Relaxed structures from a DFT study of a neutral Al atom on Ga's site in clean GaN(10-10), strained by −3.0% in its plane

They can include metastable forms and reference structures, such as a clean host or a free molecule. Learned potentials proposed many of the starting structures, and made any amorphous part.

A slab (AlGa79H16N80), relaxed in r2SCAN+rVV10 with the first 48 atoms held:
176
Lattice="12.3264 0 0 0 10.0378 0 0 0 27.5" pbc="T T F"
H 0 4.526 6
H 3.082 4.526 6
H 6.163 4.526 6
H 9.245 4.526 6
H 0 9.545 6
H 3.082 9.545 6
H 6.163 9.545 6
H 9.245 9.545 6
H 0 2.208 6.532
H 3.082 2.208 6.532
H 6.163 2.208 6.532
H 9.245 2.208 6.532
H 0 7.226 6.532
H 3.082 7.226 6.532
H 6.163 7.226 6.532
H 9.245 7.226 6.532
Ga 0 0 7.491
Ga 3.082 0 7.491
Ga 6.163 0 7.491
Ga 9.245 0 7.491
N 0 1.891 7.491
N 3.082 1.891 7.491
N 6.163 1.891 7.491
N 9.245 1.891 7.491
Ga 0 5.019 7.491
Ga 3.082 5.019 7.491
Ga 6.163 5.019 7.491
Ga 9.245 5.019 7.491
N 0 6.91 7.491
N 3.082 6.91 7.491
N 6.163 6.91 7.491
N 9.245 6.91 7.491
Ga 1.541 2.509 8.427
Ga 4.622 2.509 8.427
Ga 7.704 2.509 8.427
Ga 10.786 2.509 8.427
N 1.541 4.4 8.427
N 4.622 4.4 8.427
N 7.704 4.4 8.427
N 10.786 4.4 8.427
Ga 1.541 7.528 8.427
Ga 4.622 7.528 8.427
Ga 7.704 7.528 8.427
Ga 10.786 7.528 8.427
N 1.541 9.419 8.427
N 4.622 9.419 8.427
N 7.704 9.419 8.427
N 10.786 9.419 8.427
N 1.541 1.882 10.243
N 4.622 1.882 10.243
N 7.704 1.882 10.243
N 10.786 1.882 10.243
N 1.541 6.901 10.243
N 4.622 6.901 10.243
N 7.704 6.901 10.243
N 10.786 6.901 10.243
Ga 1.541 4.979 10.265
Ga 4.622 4.979 10.266
Ga 7.704 4.979 10.265
Ga 10.786 4.979 10.265
Ga 1.541 9.998 10.266
Ga 4.622 9.998 10.265
Ga 7.704 9.998 10.266
Ga 10.786 9.998 10.266
Ga 0 2.477 11.224
Ga 3.081 2.477 11.223
Ga 6.163 2.477 11.224
Ga 9.245 2.477 11.224
N 0 4.392 11.249
N 3.081 4.392 11.248
N 6.163 4.392 11.248
N 9.245 4.392 11.249
Ga 0 7.495 11.224
Ga 3.082 7.495 11.224
Ga 6.163 7.495 11.224
Ga 9.245 7.495 11.224
N 0 9.411 11.249
N 3.082 9.411 11.249
N 6.163 9.411 11.249
N 9.245 9.411 11.249
N 0 1.88 13.058
N 3.081 1.88 13.057
N 6.163 1.88 13.057
N 9.245 1.88 13.058
Ga 0 4.982 13.084
Ga 3.081 4.982 13.084
Ga 6.164 4.982 13.084
Ga 9.245 4.982 13.084
N 0 6.899 13.057
N 3.082 6.899 13.057
N 6.163 6.899 13.057
N 9.245 6.899 13.057
Ga 0 10.001 13.084
Ga 3.082 10.001 13.084
Ga 6.163 10.001 13.084
Ga 9.245 10.001 13.084
Ga 1.541 2.479 14.025
Ga 4.622 2.479 14.024
Ga 7.704 2.479 14.025
Ga 10.786 2.479 14.025
Ga 1.541 7.498 14.025
Ga 4.622 7.497 14.025
Ga 7.704 7.498 14.025
Ga 10.786 7.498 14.025
N 1.54 4.392 14.058
N 4.622 4.392 14.057
N 7.704 4.392 14.058
N 10.786 4.392 14.059
N 1.541 9.411 14.059
N 4.622 9.411 14.058
N 7.704 9.411 14.059
N 10.786 9.411 14.059
N 1.542 1.877 15.864
N 4.622 1.876 15.862
N 7.703 1.877 15.865
N 10.786 1.877 15.864
Ga 1.541 4.977 15.908
Ga 4.622 4.976 15.906
Ga 7.704 4.977 15.908
Ga 10.786 4.976 15.908
N 1.541 6.897 15.864
N 4.622 6.896 15.863
N 7.704 6.897 15.864
N 10.786 6.896 15.863
Ga 1.541 9.995 15.907
Ga 4.622 9.994 15.906
Ga 7.704 9.995 15.907
Ga 10.786 9.996 15.908
Ga 0.001 2.494 16.8
Ga 3.083 2.496 16.8
Ga 6.162 2.496 16.8
Ga 9.244 2.494 16.8
Ga 0 7.512 16.801
Ga 3.083 7.508 16.804
Ga 6.162 7.508 16.804
Ga 9.245 7.513 16.801
N 0 4.399 16.876
N 3.081 4.401 16.873
N 6.164 4.401 16.873
N 9.245 4.399 16.876
N 0 9.418 16.876
N 3.082 9.416 16.876
N 6.163 9.416 16.876
N 9.245 9.418 16.876
N 0.005 1.861 18.68
N 3.107 1.871 18.686
N 6.138 1.871 18.686
N 9.24 1.861 18.68
N 0.001 6.88 18.68
N 3.088 6.874 18.686
N 6.156 6.874 18.685
N 9.244 6.88 18.679
Ga 0.002 4.972 18.798
Ga 3.098 4.96 18.805
Ga 6.147 4.96 18.805
Ga 9.243 4.972 18.797
Ga 0 9.991 18.797
Ga 3.078 9.996 18.79
Ga 6.167 9.996 18.79
Ga 9.244 9.991 18.797
Ga 1.55 2.638 19.406
Al 4.622 2.596 19.378
Ga 7.695 2.638 19.406
Ga 10.786 2.636 19.409
Ga 1.544 7.653 19.409
Ga 4.622 7.667 19.413
Ga 7.7 7.653 19.409
Ga 10.786 7.656 19.411
N 4.622 4.326 19.667
N 1.543 4.416 19.699
N 7.702 4.416 19.699
N 10.786 4.415 19.7
N 1.543 9.433 19.698
N 4.622 9.448 19.702
N 7.702 9.433 19.698
N 10.786 9.435 19.702

A slab (AlGa79H16N80), relaxed in r2SCAN+rVV10 with the first 48 atoms held:
176
Lattice="12.3264 0 0 0 10.0378 0 0 0 27.5" pbc="T T F"
H 0 4.526 6
H 3.082 4.526 6
H 6.163 4.526 6
H 9.245 4.526 6
H 0 9.545 6
H 3.082 9.545 6
H 6.163 9.545 6
H 9.245 9.545 6
H 0 2.208 6.532
H 3.082 2.208 6.532
H 6.163 2.208 6.532
H 9.245 2.208 6.532
H 0 7.226 6.532
H 3.082 7.226 6.532
H 6.163 7.226 6.532
H 9.245 7.226 6.532
Ga 0 0 7.491
Ga 3.082 0 7.491
Ga 6.163 0 7.491
Ga 9.245 0 7.491
N 0 1.891 7.491
N 3.082 1.891 7.491
N 6.163 1.891 7.491
N 9.245 1.891 7.491
Ga 0 5.019 7.491
Ga 3.082 5.019 7.491
Ga 6.163 5.019 7.491
Ga 9.245 5.019 7.491
N 0 6.91 7.491
N 3.082 6.91 7.491
N 6.163 6.91 7.491
N 9.245 6.91 7.491
Ga 1.541 2.509 8.427
Ga 4.622 2.509 8.427
Ga 7.704 2.509 8.427
Ga 10.786 2.509 8.427
N 1.541 4.4 8.427
N 4.622 4.4 8.427
N 7.704 4.4 8.427
N 10.786 4.4 8.427
Ga 1.541 7.528 8.427
Ga 4.622 7.528 8.427
Ga 7.704 7.528 8.427
Ga 10.786 7.528 8.427
N 1.541 9.419 8.427
N 4.622 9.419 8.427
N 7.704 9.419 8.427
N 10.786 9.419 8.427
N 1.541 1.882 10.243
N 4.622 1.882 10.243
N 7.704 1.882 10.243
N 10.786 1.882 10.243
N 1.541 6.901 10.243
N 4.622 6.901 10.243
N 7.704 6.901 10.243
N 10.786 6.901 10.243
Ga 1.541 4.979 10.266
Ga 4.622 4.979 10.266
Ga 7.704 4.979 10.266
Ga 10.786 4.979 10.266
Ga 1.541 9.998 10.266
Ga 4.622 9.998 10.266
Ga 7.703 9.998 10.266
Ga 10.786 9.998 10.266
Ga 0 2.476 11.223
Ga 3.082 2.477 11.223
Ga 6.163 2.476 11.223
Ga 9.245 2.477 11.222
N 0 4.392 11.249
N 3.082 4.392 11.249
N 6.163 4.392 11.249
N 9.245 4.392 11.248
Ga 0 7.496 11.224
Ga 3.082 7.495 11.224
Ga 6.163 7.496 11.224
Ga 9.245 7.495 11.223
N 3.082 9.411 11.249
N 9.245 9.41 11.247
N 0.001 9.411 11.25
N 6.163 9.411 11.25
N 0 1.88 13.056
N 3.082 1.881 13.056
N 6.163 1.88 13.056
N 9.245 1.88 13.055
Ga 0 4.982 13.085
Ga 3.082 4.982 13.084
Ga 6.163 4.982 13.085
Ga 9.245 4.982 13.084
N 0.001 6.899 13.058
N 3.082 6.899 13.057
N 6.162 6.899 13.058
N 9.245 6.899 13.057
Ga 0.001 10.001 13.086
Ga 3.082 10.002 13.085
Ga 6.162 10.001 13.086
Ga 9.245 10.001 13.082
Ga 1.54 2.479 14.023
Ga 4.623 2.479 14.023
Ga 7.705 2.479 14.023
Ga 10.785 2.479 14.023
Ga 1.542 7.497 14.026
Ga 4.622 7.497 14.026
Ga 7.704 7.497 14.024
Ga 10.785 7.498 14.024
N 1.541 4.393 14.06
N 4.622 4.393 14.06
N 7.704 4.392 14.058
N 10.786 4.392 14.058
N 1.543 9.411 14.062
N 4.62 9.411 14.062
N 7.705 9.411 14.056
N 10.785 9.411 14.056
N 1.539 1.876 15.86
N 4.624 1.876 15.86
N 7.705 1.877 15.861
N 10.784 1.877 15.861
Ga 1.543 4.977 15.91
Ga 4.621 4.977 15.909
Ga 7.704 4.975 15.908
Ga 10.785 4.975 15.908
N 1.544 6.899 15.866
N 4.619 6.899 15.866
N 7.705 6.895 15.863
N 10.785 6.895 15.863
Ga 1.543 9.993 15.912
Ga 4.62 9.993 15.912
Ga 7.705 9.995 15.905
Ga 10.784 9.995 15.905
Ga 3.082 2.49 16.795
Ga 6.164 2.495 16.796
Ga 9.245 2.492 16.801
Ga 12.325 2.495 16.796
Ga -0.001 7.51 16.8
Ga 3.082 7.519 16.807
Ga 6.164 7.51 16.8
Ga 9.245 7.513 16.8
N 0.001 4.4 16.876
N 3.082 4.394 16.877
N 6.163 4.4 16.876
N 9.245 4.398 16.877
N 3.082 9.432 16.909
N 6.166 9.415 16.869
N 9.245 9.418 16.877
N 12.323 9.415 16.869
N 3.082 1.818 18.663
N 6.169 1.859 18.672
N 9.245 1.86 18.68
N 12.321 1.859 18.672
N 0.005 6.878 18.682
N 3.082 6.867 18.682
N 6.159 6.878 18.682
N 9.245 6.88 18.679
Ga 0.005 4.967 18.802
Ga 3.082 4.962 18.801
Ga 6.158 4.967 18.801
Ga 9.245 4.972 18.798
Ga 0.003 9.99 18.789
Al 3.082 9.998 18.765
Ga 6.16 9.99 18.789
Ga 9.245 9.99 18.8
Ga 1.548 2.615 19.397
Ga 4.615 2.615 19.397
Ga 7.703 2.639 19.41
Ga 10.786 2.638 19.41
Ga 1.546 7.666 19.399
Ga 4.617 7.666 19.399
Ga 7.702 7.653 19.411
Ga 10.788 7.653 19.411
N 1.581 9.448 19.63
N 4.582 9.448 19.63
N 1.544 4.392 19.698
N 4.62 4.392 19.698
N 7.703 4.417 19.702
N 10.786 4.417 19.703
N 7.698 9.433 19.699
N 10.791 9.433 19.699

A slab (AlGa79H16N80), relaxed in r2SCAN+rVV10 with the first 48 atoms held:
176
Lattice="12.3264 0 0 0 10.0378 0 0 0 27.5" pbc="T T F"
H 0 4.526 6
H 3.082 4.526 6
H 6.163 4.526 6
H 9.245 4.526 6
H 0 9.545 6
H 3.082 9.545 6
H 6.163 9.545 6
H 9.245 9.545 6
H 0 2.208 6.532
H 3.082 2.208 6.532
H 6.163 2.208 6.532
H 9.245 2.208 6.532
H 0 7.226 6.532
H 3.082 7.226 6.532
H 6.163 7.226 6.532
H 9.245 7.226 6.532
Ga 0 0 7.491
Ga 3.082 0 7.491
Ga 6.163 0 7.491
Ga 9.245 0 7.491
N 0 1.891 7.491
N 3.082 1.891 7.491
N 6.163 1.891 7.491
N 9.245 1.891 7.491
Ga 0 5.019 7.491
Ga 3.082 5.019 7.491
Ga 6.163 5.019 7.491
Ga 9.245 5.019 7.491
N 0 6.91 7.491
N 3.082 6.91 7.491
N 6.163 6.91 7.491
N 9.245 6.91 7.491
Ga 1.541 2.509 8.427
Ga 4.622 2.509 8.427
Ga 7.704 2.509 8.427
Ga 10.786 2.509 8.427
N 1.541 4.4 8.427
N 4.622 4.4 8.427
N 7.704 4.4 8.427
N 10.786 4.4 8.427
Ga 1.541 7.528 8.427
Ga 4.622 7.528 8.427
Ga 7.704 7.528 8.427
Ga 10.786 7.528 8.427
N 1.541 9.419 8.427
N 4.622 9.419 8.427
N 7.704 9.419 8.427
N 10.786 9.419 8.427
N 1.541 1.882 10.243
N 4.622 1.882 10.243
N 7.703 1.882 10.244
N 10.786 1.882 10.244
N 1.541 6.901 10.243
N 4.623 6.901 10.243
N 7.704 6.901 10.243
N 10.786 6.901 10.243
Ga 1.541 4.979 10.265
Ga 4.623 4.979 10.265
Ga 7.704 4.979 10.265
Ga 10.786 4.979 10.265
Ga 1.541 9.998 10.265
Ga 4.622 9.998 10.265
Ga 7.704 9.998 10.265
Ga 10.786 9.998 10.265
Ga 0.001 2.477 11.225
Ga 3.082 2.477 11.224
Ga 6.162 2.477 11.225
Ga 9.245 2.477 11.223
N 0 4.392 11.249
N 3.082 4.392 11.248
N 6.163 4.392 11.249
N 9.245 4.392 11.248
Ga 0 7.496 11.223
Ga 3.082 7.495 11.223
Ga 6.163 7.496 11.223
Ga 9.245 7.495 11.223
N 0 9.411 11.248
N 3.082 9.41 11.248
N 6.163 9.411 11.248
N 9.245 9.411 11.248
N 0.003 1.88 13.06
N 3.082 1.879 13.056
N 6.161 1.88 13.06
N 9.245 1.881 13.057
Ga 0.001 4.983 13.084
Ga 3.082 4.982 13.083
Ga 6.163 4.983 13.084
Ga 9.245 4.982 13.084
N 0 6.9 13.057
N 3.082 6.899 13.057
N 6.163 6.9 13.057
N 9.245 6.899 13.056
Ga 0 10.001 13.084
Ga 3.082 10 13.083
Ga 6.163 10.001 13.084
Ga 9.245 10.001 13.083
Ga 1.544 2.477 14.03
Ga 4.619 2.477 14.03
Ga 7.703 2.48 14.024
Ga 10.786 2.48 14.024
Ga 1.541 7.497 14.025
Ga 4.622 7.497 14.025
Ga 7.704 7.498 14.023
Ga 10.786 7.498 14.023
N 1.54 4.391 14.056
N 4.623 4.391 14.056
N 7.704 4.393 14.058
N 10.786 4.393 14.058
N 1.541 9.412 14.059
N 4.623 9.412 14.059
N 7.704 9.411 14.057
N 10.785 9.411 14.057
N 1.576 1.893 15.879
N 4.587 1.893 15.879
N 7.7 1.878 15.863
N 10.79 1.878 15.863
Ga 1.548 4.965 15.909
Ga 4.615 4.965 15.909
Ga 7.703 4.977 15.907
Ga 10.787 4.977 15.907
N 1.543 6.887 15.862
N 4.62 6.887 15.862
N 7.703 6.897 15.863
N 10.786 6.897 15.863
Ga 1.543 10.005 15.905
Ga 4.621 10.005 15.905
Ga 7.704 9.995 15.906
Ga 10.786 9.995 15.906
Ga 0.009 2.493 16.795
Al 3.082 2.485 16.788
Ga 6.154 2.493 16.795
Ga 9.245 2.493 16.798
Ga 0.003 7.511 16.797
Ga 3.082 7.511 16.793
Ga 6.16 7.511 16.797
Ga 9.245 7.513 16.799
N 3.082 4.342 16.867
N 0 4.399 16.875
N 6.163 4.399 16.875
N 9.245 4.399 16.874
N 0.003 9.419 16.87
N 3.082 9.413 16.866
N 6.16 9.419 16.87
N 9.245 9.419 16.875
N 3.082 1.876 18.607
N 6.165 1.86 18.674
N 9.245 1.862 18.678
N 12.325 1.86 18.674
N 0.003 6.881 18.678
N 3.082 6.874 18.67
N 6.16 6.881 18.678
N 9.245 6.88 18.677
Ga 0.002 4.972 18.798
Ga 3.082 4.964 18.781
Ga 6.161 4.972 18.797
Ga 9.245 4.972 18.795
Ga 3.082 10.002 18.778
Ga 6.165 9.991 18.793
Ga 9.245 9.992 18.797
Ga 12.325 9.991 18.792
Ga 1.547 2.635 19.386
Ga 4.616 2.635 19.386
Ga 7.703 2.639 19.408
Ga 10.787 2.639 19.408
Ga 1.546 7.661 19.403
Ga 4.618 7.661 19.403
Ga 7.703 7.655 19.408
Ga 10.786 7.655 19.408
N 1.545 4.41 19.697
N 4.619 4.41 19.697
N 7.703 4.417 19.701
N 10.786 4.417 19.701
N 1.546 9.441 19.69
N 4.617 9.441 19.69
N 7.703 9.433 19.699
N 10.786 9.433 19.699

A slab (AlGa79H16N80), relaxed in r2SCAN+rVV10 with the first 48 atoms held:
176
Lattice="12.3264 0 0 0 10.0378 0 0 0 27.5" pbc="T T F"
H 0 4.526 6
H 3.082 4.526 6
H 6.163 4.526 6
H 9.245 4.526 6
H 0 9.545 6
H 3.082 9.545 6
H 6.163 9.545 6
H 9.245 9.545 6
H 0 2.208 6.532
H 3.082 2.208 6.532
H 6.163 2.208 6.532
H 9.245 2.208 6.532
H 0 7.226 6.532
H 3.082 7.226 6.532
H 6.163 7.226 6.532
H 9.245 7.226 6.532
Ga 0 0 7.491
Ga 3.082 0 7.491
Ga 6.163 0 7.491
Ga 9.245 0 7.491
N 0 1.891 7.491
N 3.082 1.891 7.491
N 6.163 1.891 7.491
N 9.245 1.891 7.491
Ga 0 5.019 7.491
Ga 3.082 5.019 7.491
Ga 6.163 5.019 7.491
Ga 9.245 5.019 7.491
N 0 6.91 7.491
N 3.082 6.91 7.491
N 6.163 6.91 7.491
N 9.245 6.91 7.491
Ga 1.541 2.509 8.427
Ga 4.622 2.509 8.427
Ga 7.704 2.509 8.427
Ga 10.786 2.509 8.427
N 1.541 4.4 8.427
N 4.622 4.4 8.427
N 7.704 4.4 8.427
N 10.786 4.4 8.427
Ga 1.541 7.528 8.427
Ga 4.622 7.528 8.427
Ga 7.704 7.528 8.427
Ga 10.786 7.528 8.427
N 1.541 9.419 8.427
N 4.622 9.419 8.427
N 7.704 9.419 8.427
N 10.786 9.419 8.427
N 1.542 1.881 10.243
N 4.622 1.882 10.243
N 7.703 1.881 10.243
N 10.786 1.882 10.242
N 1.542 6.901 10.243
N 4.622 6.9 10.243
N 7.703 6.901 10.243
N 10.786 6.901 10.243
Ga 1.541 4.979 10.265
Ga 4.622 4.979 10.265
Ga 7.703 4.979 10.265
Ga 10.786 4.979 10.265
Ga 1.543 9.998 10.267
Ga 4.622 9.998 10.266
Ga 7.702 9.998 10.267
Ga 10.786 9.998 10.265
Ga 0 2.476 11.222
Ga 3.082 2.476 11.224
Ga 6.163 2.476 11.224
Ga 9.245 2.476 11.222
N 0 4.392 11.247
N 3.082 4.392 11.249
N 6.163 4.392 11.249
N 9.245 4.392 11.247
Ga 0 7.496 11.222
Ga 3.082 7.495 11.224
Ga 6.162 7.495 11.224
Ga 9.245 7.496 11.222
N 0 9.411 11.247
N 9.245 9.411 11.247
N 3.084 9.411 11.254
N 6.16 9.411 11.254
N 0 1.88 13.055
N 3.082 1.878 13.056
N 6.163 1.878 13.056
N 9.245 1.88 13.055
Ga 0 4.982 13.082
Ga 3.084 4.982 13.085
Ga 6.16 4.982 13.085
Ga 9.245 4.982 13.082
N 0 6.898 13.055
N 3.085 6.901 13.058
N 6.16 6.901 13.058
N 9.245 6.898 13.055
Ga 0.001 10.001 13.082
Ga 3.088 9.999 13.091
Ga 6.157 9.999 13.091
Ga 9.244 10.001 13.082
Ga 1.541 2.479 14.021
Ga 4.622 2.469 14.029
Ga 7.704 2.479 14.021
Ga 10.786 2.478 14.022
Ga 1.541 7.497 14.022
Ga 4.622 7.508 14.027
Ga 7.704 7.497 14.022
Ga 10.786 7.498 14.022
N 1.541 4.393 14.056
N 4.622 4.383 14.059
N 7.703 4.393 14.056
N 10.786 4.392 14.056
N 1.54 9.409 14.054
N 4.622 9.427 14.102
N 7.704 9.409 14.054
N 10.786 9.411 14.055
N 4.622 1.826 15.86
N 1.54 1.876 15.859
N 7.705 1.876 15.859
N 10.786 1.877 15.861
Ga 1.544 4.975 15.906
Ga 4.622 4.975 15.904
Ga 7.701 4.975 15.906
Ga 10.786 4.977 15.905
N 1.544 6.897 15.862
N 4.622 6.89 15.859
N 7.701 6.897 15.862
N 10.786 6.897 15.86
Ga 1.549 9.994 15.903
Al 4.622 9.995 15.904
Ga 7.695 9.994 15.903
Ga 10.786 9.995 15.904
Ga 0.001 2.494 16.796
Ga 3.089 2.482 16.791
Ga 6.156 2.482 16.791
Ga 9.244 2.494 16.796
Ga 0.001 7.512 16.797
Ga 3.086 7.522 16.791
Ga 6.159 7.522 16.791
Ga 9.244 7.512 16.797
N 3.12 9.432 16.842
N 6.125 9.432 16.842
N 0.001 4.4 16.872
N 3.084 4.389 16.869
N 6.16 4.389 16.869
N 9.244 4.4 16.872
N 0.005 9.418 16.869
N 9.24 9.418 16.869
N 0 1.861 18.674
N 3.083 1.859 18.673
N 6.162 1.859 18.673
N 9.245 1.861 18.674
N -0.001 6.879 18.675
N 3.082 6.88 18.666
N 6.163 6.88 18.666
N 9.246 6.879 18.675
Ga 0 4.971 18.795
Ga 3.082 4.97 18.787
Ga 6.162 4.97 18.787
Ga 9.245 4.971 18.794
Ga 0.001 9.992 18.791
Ga 3.087 9.989 18.777
Ga 6.158 9.989 18.778
Ga 9.244 9.992 18.79
Ga 1.543 2.636 19.404
Ga 4.622 2.637 19.406
Ga 7.702 2.637 19.404
Ga 10.786 2.637 19.407
Ga 1.542 7.654 19.402
Ga 4.622 7.653 19.403
Ga 7.703 7.654 19.402
Ga 10.786 7.656 19.407
N 1.543 4.415 19.696
N 4.622 4.416 19.695
N 7.702 4.416 19.695
N 10.786 4.415 19.699
N 1.546 9.434 19.684
N 4.622 9.432 19.691
N 7.699 9.433 19.684
N 10.786 9.435 19.695

A slab (AlGa79H16N80), relaxed in r2SCAN+rVV10 with the first 48 atoms held:
176
Lattice="12.3264 0 0 0 10.0378 0 0 0 27.5" pbc="T T F"
H 0 4.526 6
H 3.082 4.526 6
H 6.163 4.526 6
H 9.245 4.526 6
H 0 9.545 6
H 3.082 9.545 6
H 6.163 9.545 6
H 9.245 9.545 6
H 0 2.208 6.532
H 3.082 2.208 6.532
H 6.163 2.208 6.532
H 9.245 2.208 6.532
H 0 7.226 6.532
H 3.082 7.226 6.532
H 6.163 7.226 6.532
H 9.245 7.226 6.532
Ga 0 0 7.491
Ga 3.082 0 7.491
Ga 6.163 0 7.491
Ga 9.245 0 7.491
N 0 1.891 7.491
N 3.082 1.891 7.491
N 6.163 1.891 7.491
N 9.245 1.891 7.491
Ga 0 5.019 7.491
Ga 3.082 5.019 7.491
Ga 6.163 5.019 7.491
Ga 9.245 5.019 7.491
N 0 6.91 7.491
N 3.082 6.91 7.491
N 6.163 6.91 7.491
N 9.245 6.91 7.491
Ga 1.541 2.509 8.427
Ga 4.622 2.509 8.427
Ga 7.704 2.509 8.427
Ga 10.786 2.509 8.427
N 1.541 4.4 8.427
N 4.622 4.4 8.427
N 7.704 4.4 8.427
N 10.786 4.4 8.427
Ga 1.541 7.528 8.427
Ga 4.622 7.528 8.427
Ga 7.704 7.528 8.427
Ga 10.786 7.528 8.427
N 1.541 9.419 8.427
N 4.622 9.419 8.427
N 7.704 9.419 8.427
N 10.786 9.419 8.427
N 1.541 1.88 10.242
N 4.622 1.88 10.241
N 7.704 1.882 10.242
N 10.786 1.882 10.242
N 1.544 6.903 10.244
N 4.619 6.903 10.244
N 7.704 6.9 10.242
N 10.786 6.9 10.242
Ga 1.544 4.979 10.266
Ga 4.62 4.979 10.266
Ga 7.704 4.979 10.265
Ga 10.786 4.979 10.265
Ga 1.547 9.996 10.27
Ga 4.616 9.996 10.27
Ga 7.703 9.998 10.264
Ga 10.786 9.998 10.264
Ga 0.001 2.477 11.221
Ga 3.082 2.465 11.229
Ga 6.163 2.477 11.221
Ga 9.245 2.476 11.222
N 0.001 4.393 11.246
N 3.082 4.382 11.249
N 6.162 4.393 11.246
N 9.245 4.392 11.247
Ga 0 7.495 11.221
Ga 3.082 7.506 11.225
Ga 6.163 7.495 11.221
Ga 9.245 7.496 11.221
N 0 9.409 11.244
N 6.163 9.409 11.244
N 9.245 9.411 11.246
N 3.082 9.427 11.29
N 3.082 1.827 13.054
N 0 1.88 13.053
N 6.163 1.879 13.053
N 9.245 1.88 13.055
Ga 0.003 4.982 13.082
Ga 3.082 4.981 13.08
Ga 6.16 4.982 13.082
Ga 9.245 4.983 13.081
N 0.003 6.9 13.055
N 3.082 6.894 13.053
N 6.16 6.9 13.055
N 9.245 6.9 13.054
Ga 0.009 10 13.079
Al 3.082 9.999 13.082
Ga 6.154 10 13.079
Ga 9.245 10.001 13.081
Ga 1.548 2.468 14.015
Ga 4.615 2.468 14.015
Ga 7.703 2.479 14.02
Ga 10.787 2.479 14.02
Ga 1.545 7.507 14.017
Ga 4.619 7.507 14.017
Ga 7.703 7.497 14.02
Ga 10.787 7.497 14.02
N 1.579 9.426 14.028
N 4.584 9.426 14.028
N 1.544 4.383 14.052
N 4.619 4.383 14.052
N 7.703 4.393 14.054
N 10.787 4.393 14.054
N 7.698 9.411 14.052
N 10.791 9.411 14.052
N 1.541 1.875 15.857
N 4.622 1.875 15.857
N 7.704 1.877 15.858
N 10.786 1.877 15.858
Ga 1.542 4.975 15.898
Ga 4.622 4.975 15.898
Ga 7.704 4.976 15.903
Ga 10.786 4.976 15.903
N 1.541 6.897 15.852
N 4.622 6.897 15.852
N 7.704 6.896 15.858
N 10.785 6.896 15.858
Ga 1.545 9.993 15.89
Ga 4.618 9.993 15.89
Ga 7.703 9.996 15.901
Ga 10.787 9.996 15.901
Ga 0.001 2.494 16.792
Ga 3.082 2.493 16.793
Ga 6.162 2.493 16.793
Ga 9.245 2.493 16.794
Ga 0.001 7.511 16.792
Ga 3.082 7.511 16.793
Ga 6.162 7.511 16.792
Ga 9.245 7.512 16.794
N 0.001 4.399 16.869
N 3.082 4.399 16.869
N 6.162 4.399 16.869
N 9.245 4.399 16.871
N 0.004 9.417 16.862
N 3.082 9.416 16.866
N 6.159 9.417 16.862
N 9.245 9.418 16.867
N 0 1.861 18.671
N 3.082 1.86 18.671
N 6.163 1.861 18.671
N 9.245 1.861 18.673
N 0.001 6.879 18.671
N 3.082 6.878 18.671
N 6.162 6.879 18.671
N 9.245 6.879 18.673
Ga 0.001 4.971 18.791
Ga 3.082 4.971 18.791
Ga 6.162 4.971 18.791
Ga 9.245 4.971 18.792
Ga 0.002 9.991 18.786
Ga 3.082 9.99 18.786
Ga 6.161 9.991 18.786
Ga 9.245 9.991 18.789
Ga 1.541 2.636 19.404
Ga 4.622 2.636 19.404
Ga 7.703 2.636 19.404
Ga 10.786 2.636 19.404
Ga 1.541 7.656 19.403
Ga 4.622 7.656 19.403
Ga 7.703 7.655 19.403
Ga 10.786 7.656 19.403
N 1.541 4.414 19.696
N 4.622 4.415 19.696
N 7.703 4.415 19.695
N 10.786 4.415 19.696
N 1.541 9.435 19.692
N 4.622 9.434 19.692
N 7.702 9.434 19.69
N 10.787 9.434 19.69
